Relaxed structures: R32 Ni3Se2(11-20) on P-3m1 PtSe2(0001)

5 cells of Ni3Se2(11-20) on 10 of PtSe2(0001), with [2-201] along [11-20]; the film is strained by +2.6% and −4.9% in the plane and +0.3% along its normal. The learned potential PET-MAD placed the film on the substrate, for up to three pairs of terminations. DFT then relaxed up to 6 Å on each side of the interface, with the rest of the substrate held and the rest of the film rigid, and the same atoms of each slab alone.

The interface (60 Ni, 30 Pt and 100 Se atoms), relaxed in r2SCAN+rVV10:
190
Lattice="-7.4606 0 0 -1.8651 -16.1526 0 0 0 38.4" pbc="T T F"
Se -7.455 -15.077 6.669
Se -3.725 -15.077 6.669
Se -5.59 -11.846 6.669
Se -1.86 -11.846 6.669
Se -7.455 -8.616 6.669
Se -3.725 -8.616 6.669
Se -5.59 -5.385 6.669
Se -1.86 -5.385 6.669
Se -7.455 -2.155 6.669
Se -3.725 -2.155 6.669
Pt -7.455 -12.923 7.973
Pt -3.725 -12.923 7.973
Pt -5.59 -9.693 7.973
Pt -1.86 -9.693 7.973
Pt -7.455 -6.462 7.973
Pt -3.725 -6.462 7.973
Pt -5.59 -3.232 7.973
Pt -1.86 -3.232 7.973
Pt -7.455 -0.001 7.973
Pt -3.725 -0.001 7.973
Se -5.593 -14 9.26
Se -1.863 -14 9.26
Se -7.458 -10.77 9.26
Se -3.728 -10.77 9.26
Se -5.593 -7.539 9.26
Se -1.862 -7.539 9.26
Se -7.458 -4.309 9.26
Se -3.728 -4.309 9.26
Se -5.593 -1.078 9.26
Se -1.863 -1.078 9.26
Se -7.461 -15.076 11.96
Se -3.73 -15.076 11.96
Se -5.595 -11.845 11.96
Se -1.865 -11.845 11.96
Se -7.461 -8.615 11.96
Se -3.73 -8.615 11.96
Se -5.595 -5.384 11.96
Se -1.865 -5.384 11.96
Se -7.461 -2.154 11.96
Se -3.73 -2.154 11.96
Pt -7.461 -12.922 13.262
Pt -3.73 -12.922 13.262
Pt -5.595 -9.692 13.262
Pt -1.865 -9.692 13.262
Pt -7.461 -6.461 13.262
Pt -3.73 -6.461 13.262
Pt -5.595 -3.231 13.262
Pt -1.865 -3.231 13.262
Pt -3.73 0 13.262
Pt 0 0 13.262
Se -5.595 -13.999 14.565
Se -1.865 -13.999 14.565
Se -7.461 -10.768 14.565
Se -3.73 -10.768 14.565
Se -5.595 -7.538 14.565
Se -1.865 -7.538 14.565
Se -7.461 -4.307 14.565
Se -3.73 -4.307 14.565
Se -5.595 -1.077 14.565
Se -1.865 -1.077 14.565
Se -7.422 -15.086 17.139
Se -1.819 -11.839 17.139
Se -7.428 -8.669 17.134
Se -7.531 -2.196 17.128
Se -3.751 -15.111 17.186
Se -5.52 -11.899 17.164
Se -3.689 -8.603 17.181
Se -5.66 -5.394 17.177
Se -1.969 -5.408 17.156
Se -3.801 -2.116 17.192
Pt -7.399 -12.957 18.411
Pt -5.534 -9.724 18.433
Pt -7.535 -6.493 18.411
Pt -1.965 -3.236 18.433
Pt -7.441 -0.039 18.387
Pt -5.598 -16.131 18.525
Pt -3.646 -12.936 18.455
Pt -1.808 -9.709 18.461
Pt -3.81 -6.461 18.512
Pt -5.706 -3.244 18.45
Se -1.742 -14.083 19.752
Se -7.294 -10.791 19.841
Se -3.659 -10.777 19.785
Se -5.746 -7.574 19.782
Se -1.907 -7.501 19.825
Se -7.668 -4.32 19.841
Se -3.904 -4.266 19.812
Se -5.642 -1.087 19.783
Se -1.646 -1.189 19.905
Se -5.36 -14.015 19.961
Ni -7.066 -12.674 21.157
Ni -2.451 -9.277 21.248
Ni -4.649 -15.817 21.255
Ni -4.963 -6.023 21.311
Ni -7.754 -2.594 21.456
Ni -8.476 -14.484 21.967
Ni -3.482 -13.716 22.003
Ni -3.636 -11.259 22.037
Ni -6.137 -10.484 22.035
Ni -6.245 -8.022 22.013
Ni -1.251 -7.227 22.042
Ni -1.35 -4.772 22.008
Ni -6.382 -0.748 21.995
Ni -3.855 -4.015 22.069
Ni -4.012 -1.592 22.099
Se -2.786 -15.82 22.746
Se -1.632 -12.382 22.725
Se -6.493 -15.587 22.758
Se -5.401 -12.566 22.804
Se -8.06 -9.337 22.782
Se -4.297 -9.13 22.763
Se -3.154 -6.119 22.826
Se -6.871 -5.905 22.752
Se -5.827 -2.893 22.801
Se -2.115 -2.671 22.83
Ni -2.228 -14.082 24.245
Ni -7.452 -7.613 24.246
Ni -4.847 -10.831 24.264
Ni -2.608 -4.399 24.28
Ni -5.256 -1.137 24.288
Ni -3.421 -16.091 25.021
Ni -5.9 -15.285 25.027
Ni -6.021 -12.857 25.048
Ni -8.503 -12.065 25.007
Ni -1.18 -9.627 25.043
Ni -3.664 -8.831 25.037
Ni -6.277 -5.603 25.032
Ni -3.792 -6.401 25.069
Ni -6.42 -3.163 25.051
Ni -1.446 -2.372 25.061
Se -7.852 -14.173 25.752
Se -4.07 -13.98 25.754
Se -2.993 -10.951 25.752
Se -6.694 -10.748 25.758
Se -5.614 -7.718 25.757
Se -1.838 -7.52 25.761
Se -0.762 -4.489 25.76
Se -4.464 -4.282 25.766
Se -3.394 -1.24 25.759
Se -7.084 -1.043 25.769
Ni -4.666 -15.692 27.246
Ni -7.278 -12.461 27.246
Ni -2.428 -9.231 27.246
Ni -5.039 -6 27.246
Ni -7.651 -2.77 27.246
Ni -8.475 -14.473 28.006
Ni -3.472 -13.68 28.004
Ni -3.625 -11.242 28.006
Ni -6.083 -10.449 28.004
Ni -6.237 -8.012 28.006
Ni -1.234 -7.218 28.004
Ni -1.387 -4.781 28.006
Ni -3.845 -3.988 28.004
Ni -3.998 -1.551 28.006
Ni -6.456 -0.757 28.004
Se -2.817 -15.786 28.732
Se -6.519 -15.597 28.729
Se -5.428 -12.556 28.732
Se -1.67 -12.366 28.729
Se -8.039 -9.325 28.732
Se -4.281 -9.136 28.729
Se -3.19 -6.095 28.732
Se -6.892 -5.905 28.729
Se -5.801 -2.864 28.732
Se -2.043 -2.675 28.729
Ni -2.239 -14.076 30.229
Ni -4.85 -10.846 30.229
Ni -7.461 -7.615 30.229
Ni -2.612 -4.385 30.229
Ni -5.223 -1.154 30.229
Ni -3.441 -16.094 30.989
Ni -5.886 -15.289 30.982
Ni -6.053 -12.864 30.989
Ni -8.497 -12.059 30.982
Ni -1.203 -9.633 30.989
Ni -3.648 -8.828 30.982
Ni -3.814 -6.402 30.989
Ni -6.259 -5.598 30.982
Ni -6.426 -3.172 30.989
Ni -1.41 -2.367 30.982
Se -7.832 -14.137 31.751
Se -4.106 -14.015 31.752
Se -2.983 -10.906 31.751
Se -6.717 -10.785 31.752
Se -5.594 -7.676 31.751
Se -1.868 -7.554 31.752
Se -0.745 -4.445 31.751
Se -4.479 -4.324 31.752
Se -3.356 -1.215 31.751
Se -7.09 -1.093 31.752

The strained slab of R32 Ni3Se2(11-20) alone (60 Ni and 40 Se atoms), relaxed in r2SCAN+rVV10:
100
Lattice="-7.4606 0 0 -1.8651 -16.1526 0 0 0 24" pbc="T T F"
Ni -4.659 -15.677 6.958
Ni -7.27 -12.447 6.96
Ni -2.419 -9.218 6.958
Ni -5.032 -5.985 6.958
Ni -7.642 -2.756 6.958
Ni -8.471 -14.448 7.47
Ni -3.456 -13.678 7.47
Ni -3.621 -11.218 7.47
Ni -6.066 -10.447 7.469
Ni -6.231 -7.987 7.47
Ni -1.218 -7.217 7.47
Ni -1.382 -4.757 7.47
Ni -3.828 -3.986 7.469
Ni -3.993 -1.526 7.47
Ni -6.44 -0.756 7.47
Se -2.744 -15.814 8.026
Se -6.573 -15.544 8.028
Se -5.354 -12.583 8.027
Se -1.723 -12.314 8.029
Se -7.965 -9.353 8.027
Se -4.333 -9.083 8.028
Se -3.116 -6.122 8.027
Se -6.945 -5.853 8.029
Se -5.727 -2.892 8.026
Se -2.095 -2.622 8.029
Ni -2.233 -14.066 9.634
Ni -4.844 -10.835 9.634
Ni -7.455 -7.604 9.634
Ni -2.607 -4.374 9.634
Ni -5.218 -1.143 9.634
Ni -3.416 -16.087 10.309
Ni -5.9 -15.276 10.31
Ni -6.027 -12.856 10.309
Ni -8.511 -12.046 10.31
Ni -1.178 -9.626 10.309
Ni -3.661 -8.815 10.31
Ni -3.789 -6.395 10.309
Ni -6.273 -5.585 10.31
Ni -6.4 -3.164 10.309
Ni -1.423 -2.354 10.31
Se -7.842 -14.165 11.062
Se -4.086 -13.968 11.061
Se -2.992 -10.934 11.062
Se -6.697 -10.737 11.061
Se -5.603 -7.704 11.061
Se -1.848 -7.506 11.061
Se -0.754 -4.473 11.062
Se -4.459 -4.276 11.061
Se -3.365 -1.242 11.062
Se -7.07 -1.046 11.061
Ni -4.657 -15.682 12.542
Ni -7.269 -12.452 12.542
Ni -2.419 -9.221 12.542
Ni -5.03 -5.991 12.542
Ni -7.642 -2.76 12.542
Ni -8.466 -14.463 13.301
Ni -3.463 -13.67 13.3
Ni -3.617 -11.232 13.301
Ni -6.074 -10.439 13.3
Ni -6.228 -8.002 13.301
Ni -1.225 -7.209 13.3
Ni -1.378 -4.771 13.301
Ni -3.836 -3.978 13.3
Ni -3.99 -1.541 13.301
Ni -6.447 -0.748 13.3
Se -2.808 -15.777 14.028
Se -6.51 -15.587 14.025
Se -5.419 -12.546 14.028
Se -1.661 -12.356 14.025
Se -8.03 -9.316 14.028
Se -4.272 -9.126 14.025
Se -3.181 -6.085 14.028
Se -6.883 -5.895 14.025
Se -5.792 -2.855 14.028
Se -2.034 -2.665 14.025
Ni -2.23 -14.066 15.525
Ni -4.841 -10.836 15.525
Ni -7.452 -7.606 15.525
Ni -2.603 -4.375 15.525
Ni -5.214 -1.145 15.525
Ni -3.433 -16.084 16.285
Ni -5.877 -15.28 16.278
Ni -6.044 -12.854 16.285
Ni -8.488 -12.049 16.278
Ni -1.194 -9.623 16.285
Ni -3.639 -8.819 16.278
Ni -3.806 -6.393 16.285
Ni -6.25 -5.588 16.278
Ni -6.417 -3.162 16.285
Ni -1.401 -2.358 16.278
Se -7.823 -14.127 17.047
Se -4.097 -14.005 17.047
Se -2.974 -10.896 17.047
Se -6.708 -10.775 17.047
Se -5.585 -7.666 17.047
Se -1.859 -7.545 17.047
Se -0.736 -4.436 17.047
Se -4.47 -4.314 17.047
Se -3.347 -1.205 17.047
Se -7.081 -1.083 17.047

The interface (60 Ni, 30 Pt and 100 Se atoms), relaxed in r2SCAN+rVV10:
190
Lattice="-7.4606 0 0 -1.8651 -16.1526 0 0 0 40.32" pbc="T T F"
Se -7.455 -15.077 6.978
Se -3.725 -15.077 6.978
Se -5.59 -11.846 6.978
Se -1.86 -11.846 6.978
Se -7.455 -8.616 6.978
Se -3.725 -8.616 6.978
Se -5.59 -5.385 6.978
Se -1.86 -5.385 6.978
Se -7.455 -2.155 6.978
Se -3.725 -2.155 6.978
Pt -7.455 -12.923 8.283
Pt -3.725 -12.923 8.283
Pt -5.59 -9.693 8.283
Pt -1.86 -9.693 8.283
Pt -7.455 -6.462 8.283
Pt -3.725 -6.462 8.283
Pt -5.59 -3.232 8.283
Pt -1.86 -3.232 8.283
Pt -7.455 -0.001 8.283
Pt -3.725 -0.001 8.283
Se -5.593 -14 9.569
Se -1.863 -14 9.569
Se -7.458 -10.77 9.569
Se -3.728 -10.77 9.569
Se -5.593 -7.539 9.569
Se -1.862 -7.539 9.569
Se -7.458 -4.309 9.569
Se -3.728 -4.309 9.569
Se -5.593 -1.078 9.569
Se -1.863 -1.078 9.569
Se -7.461 -15.076 12.269
Se -3.73 -15.076 12.269
Se -5.595 -11.845 12.269
Se -1.865 -11.845 12.269
Se -7.461 -8.615 12.269
Se -3.73 -8.615 12.269
Se -5.595 -5.384 12.269
Se -1.865 -5.384 12.269
Se -7.461 -2.154 12.269
Se -3.73 -2.154 12.269
Pt -7.461 -12.922 13.572
Pt -3.73 -12.922 13.572
Pt -5.595 -9.692 13.572
Pt -1.865 -9.692 13.572
Pt -7.461 -6.461 13.572
Pt -3.73 -6.461 13.572
Pt -5.595 -3.231 13.572
Pt -1.865 -3.231 13.572
Pt -3.73 0 13.572
Pt 0 0 13.572
Se -5.595 -13.999 14.874
Se -1.865 -13.999 14.874
Se -7.461 -10.768 14.874
Se -3.73 -10.768 14.874
Se -5.595 -7.538 14.874
Se -1.865 -7.538 14.874
Se -7.461 -4.307 14.874
Se -3.73 -4.307 14.874
Se -5.595 -1.077 14.874
Se -1.865 -1.077 14.874
Se -5.686 -11.856 17.53
Se -1.928 -11.855 17.549
Se -7.532 -8.601 17.498
Se -3.791 -8.635 17.491
Se -5.563 -5.381 17.494
Se -1.796 -5.373 17.527
Se -7.365 -2.157 17.543
Se -7.419 -15.072 17.585
Se -3.725 -15.079 17.555
Se -3.61 -2.147 17.578
Pt -3.803 -12.91 18.827
Pt -5.674 -9.678 18.787
Pt -1.958 -9.696 18.804
Pt -7.415 -6.46 18.814
Pt -3.703 -6.479 18.758
Pt -5.495 -3.243 18.817
Pt -7.429 -0.001 18.835
Pt -5.546 -16.15 18.909
Pt -7.526 -12.913 18.882
Pt -1.734 -3.242 18.872
Se -7.585 -10.715 20.106
Se -5.579 -7.549 20.085
Se -3.586 -4.374 20.093
Se -5.563 -1.118 20.138
Se -5.625 -13.957 20.157
Se -1.991 -14.015 20.177
Se -3.936 -10.781 20.199
Se -1.867 -7.57 20.164
Se -7.25 -4.35 20.202
Se -1.74 -1.082 20.197
Ni -5.292 -11.146 22.339
Ni -2.99 -7.186 22.34
Ni -3.296 -4.695 22.34
Ni -2.795 -14.399 22.354
Ni -5.263 -13.631 22.381
Ni -7.814 -10.415 22.351
Ni -8.039 -7.941 22.369
Ni -5.86 -4.005 22.359
Ni -5.913 -1.496 22.361
Ni -0.92 -0.724 22.376
Se -4.656 -15.716 23.127
Se -8.367 -15.552 23.107
Se -7.166 -12.492 23.11
Se -3.428 -12.324 23.114
Se -2.345 -9.292 23.096
Se -6.064 -9.067 23.064
Se -5.017 -6.069 23.055
Se -1.272 -5.823 23.088
Se -7.723 -2.79 23.123
Se -3.984 -2.624 23.087
Ni -4.05 -14.017 24.577
Ni -6.639 -10.779 24.557
Ni -1.82 -7.554 24.587
Ni -4.479 -4.335 24.551
Ni -7.084 -1.085 24.577
Ni -2.991 -9.568 25.345
Ni -5.488 -8.769 25.334
Ni -5.62 -6.345 25.331
Ni -0.664 -5.536 25.348
Ni -3.293 -2.317 25.341
Ni -5.256 -16.027 25.365
Ni -7.74 -15.232 25.353
Ni -7.84 -12.789 25.352
Ni -2.872 -12.003 25.36
Ni -0.785 -3.106 25.371
Se -2.209 -14.111 26.086
Se -5.909 -13.92 26.085
Se -4.819 -10.876 26.077
Se -8.506 -10.687 26.079
Se -7.437 -7.649 26.075
Se -3.674 -7.458 26.073
Se -2.615 -4.417 26.074
Se -6.295 -4.235 26.074
Se -5.221 -1.188 26.082
Se -1.459 -0.999 26.086
Ni -6.496 -15.63 27.565
Ni -1.646 -12.4 27.565
Ni -4.258 -9.169 27.565
Ni -6.869 -5.939 27.565
Ni -2.019 -2.708 27.565
Ni -2.84 -14.411 28.33
Ni -5.302 -13.619 28.329
Ni -5.451 -11.18 28.33
Ni -7.913 -10.389 28.329
Ni -8.062 -7.95 28.33
Ni -3.064 -7.158 28.329
Ni -3.213 -4.719 28.33
Ni -5.675 -3.928 28.329
Ni -5.824 -1.489 28.33
Ni -0.826 -0.697 28.329
Se -4.648 -15.732 29.047
Se -8.345 -15.529 29.048
Se -7.259 -12.502 29.047
Se -3.496 -12.299 29.048
Se -2.41 -9.271 29.047
Se -6.107 -9.068 29.048
Se -5.021 -6.04 29.047
Se -1.258 -5.838 29.048
Se -7.632 -2.81 29.047
Se -3.869 -2.607 29.048
Ni -4.068 -14.017 30.558
Ni -6.679 -10.787 30.558
Ni -1.83 -7.556 30.558
Ni -4.441 -4.325 30.558
Ni -7.052 -1.095 30.558
Ni -5.265 -16.029 31.271
Ni -7.725 -15.232 31.269
Ni -7.877 -12.798 31.271
Ni -2.875 -12.001 31.269
Ni -3.027 -9.568 31.271
Ni -5.486 -8.771 31.269
Ni -5.638 -6.337 31.271
Ni -8.098 -5.54 31.269
Ni -0.789 -3.107 31.271
Ni -3.248 -2.309 31.269
Se -2.21 -14.12 32.063
Se -5.93 -13.909 32.052
Se -4.822 -10.89 32.063
Se -8.541 -10.678 32.052
Se -7.433 -7.659 32.063
Se -3.692 -7.448 32.052
Se -2.583 -4.429 32.063
Se -6.303 -4.217 32.052
Se -5.194 -1.198 32.063
Se -1.453 -0.987 32.052
Ni -6.495 -15.624 33.358
Ni -1.646 -12.394 33.358
Ni -4.257 -9.163 33.358
Ni -6.868 -5.933 33.358
Ni -2.019 -2.702 33.358

The strained slab of R32 Ni3Se2(11-20) alone (60 Ni and 40 Se atoms), relaxed in r2SCAN+rVV10:
100
Lattice="-7.4606 0 0 -1.8651 -16.1526 0 0 0 24" pbc="T T F"
Ni -2.828 -14.416 6.618
Ni -5.309 -13.6 6.617
Ni -5.439 -11.185 6.618
Ni -7.92 -10.369 6.617
Ni -8.05 -7.955 6.618
Ni -3.071 -7.139 6.617
Ni -3.201 -4.724 6.618
Ni -5.682 -3.908 6.617
Ni -5.812 -1.494 6.618
Ni -0.832 -0.678 6.617
Se -4.666 -15.727 7.028
Se -8.32 -15.518 7.029
Se -7.277 -12.497 7.028
Se -3.47 -12.288 7.029
Se -2.428 -9.267 7.028
Se -6.082 -9.057 7.029
Se -5.039 -6.036 7.028
Se -1.232 -5.827 7.029
Se -7.65 -2.805 7.028
Se -3.844 -2.596 7.029
Ni -4.069 -14.009 8.675
Ni -6.68 -10.778 8.675
Ni -1.831 -7.548 8.675
Ni -4.442 -4.317 8.675
Ni -7.053 -1.087 8.675
Ni -5.259 -16.025 9.325
Ni -7.727 -15.224 9.325
Ni -7.87 -12.795 9.325
Ni -2.878 -11.993 9.325
Ni -3.021 -9.564 9.325
Ni -5.489 -8.763 9.325
Ni -5.632 -6.334 9.325
Ni -0.64 -5.532 9.325
Ni -0.782 -3.103 9.325
Ni -3.251 -2.302 9.325
Se -2.209 -14.113 10.095
Se -5.928 -13.906 10.095
Se -4.82 -10.883 10.095
Se -8.54 -10.675 10.095
Se -7.431 -7.652 10.095
Se -3.69 -7.445 10.095
Se -2.582 -4.422 10.095
Se -6.301 -4.214 10.095
Se -5.193 -1.191 10.095
Se -1.452 -0.984 10.095
Ni -6.493 -15.626 11.573
Ni -1.644 -12.395 11.573
Ni -4.255 -9.165 11.573
Ni -6.866 -5.934 11.573
Ni -2.017 -2.704 11.573
Ni -2.837 -14.406 12.338
Ni -5.299 -13.614 12.337
Ni -5.448 -11.175 12.338
Ni -7.91 -10.384 12.337
Ni -8.06 -7.945 12.338
Ni -3.061 -7.153 12.337
Ni -3.21 -4.714 12.338
Ni -5.672 -3.923 12.337
Ni -5.821 -1.484 12.338
Ni -0.823 -0.692 12.337
Se -4.645 -15.727 13.055
Se -8.342 -15.525 13.056
Se -7.256 -12.497 13.055
Se -3.493 -12.294 13.056
Se -2.407 -9.266 13.055
Se -6.104 -9.063 13.056
Se -5.018 -6.036 13.055
Se -1.255 -5.833 13.056
Se -7.63 -2.805 13.055
Se -3.866 -2.603 13.056
Ni -4.065 -14.012 14.566
Ni -6.676 -10.782 14.566
Ni -1.827 -7.551 14.566
Ni -4.438 -4.321 14.566
Ni -7.049 -1.09 14.566
Ni -5.263 -16.024 15.279
Ni -7.722 -15.227 15.277
Ni -7.874 -12.793 15.279
Ni -2.872 -11.996 15.277
Ni -3.024 -9.563 15.279
Ni -5.484 -8.766 15.277
Ni -5.636 -6.332 15.279
Ni -8.095 -5.535 15.277
Ni -0.786 -3.102 15.279
Ni -3.245 -2.305 15.277
Se -2.207 -14.116 16.071
Se -5.927 -13.904 16.06
Se -4.819 -10.885 16.071
Se -8.538 -10.673 16.06
Se -7.43 -7.655 16.071
Se -3.689 -7.443 16.06
Se -2.58 -4.424 16.071
Se -6.3 -4.213 16.06
Se -5.192 -1.194 16.071
Se -1.45 -0.982 16.06
Ni -6.493 -15.62 17.366
Ni -1.643 -12.389 17.366
Ni -4.254 -9.158 17.366
Ni -6.865 -5.928 17.366
Ni -2.016 -2.697 17.366
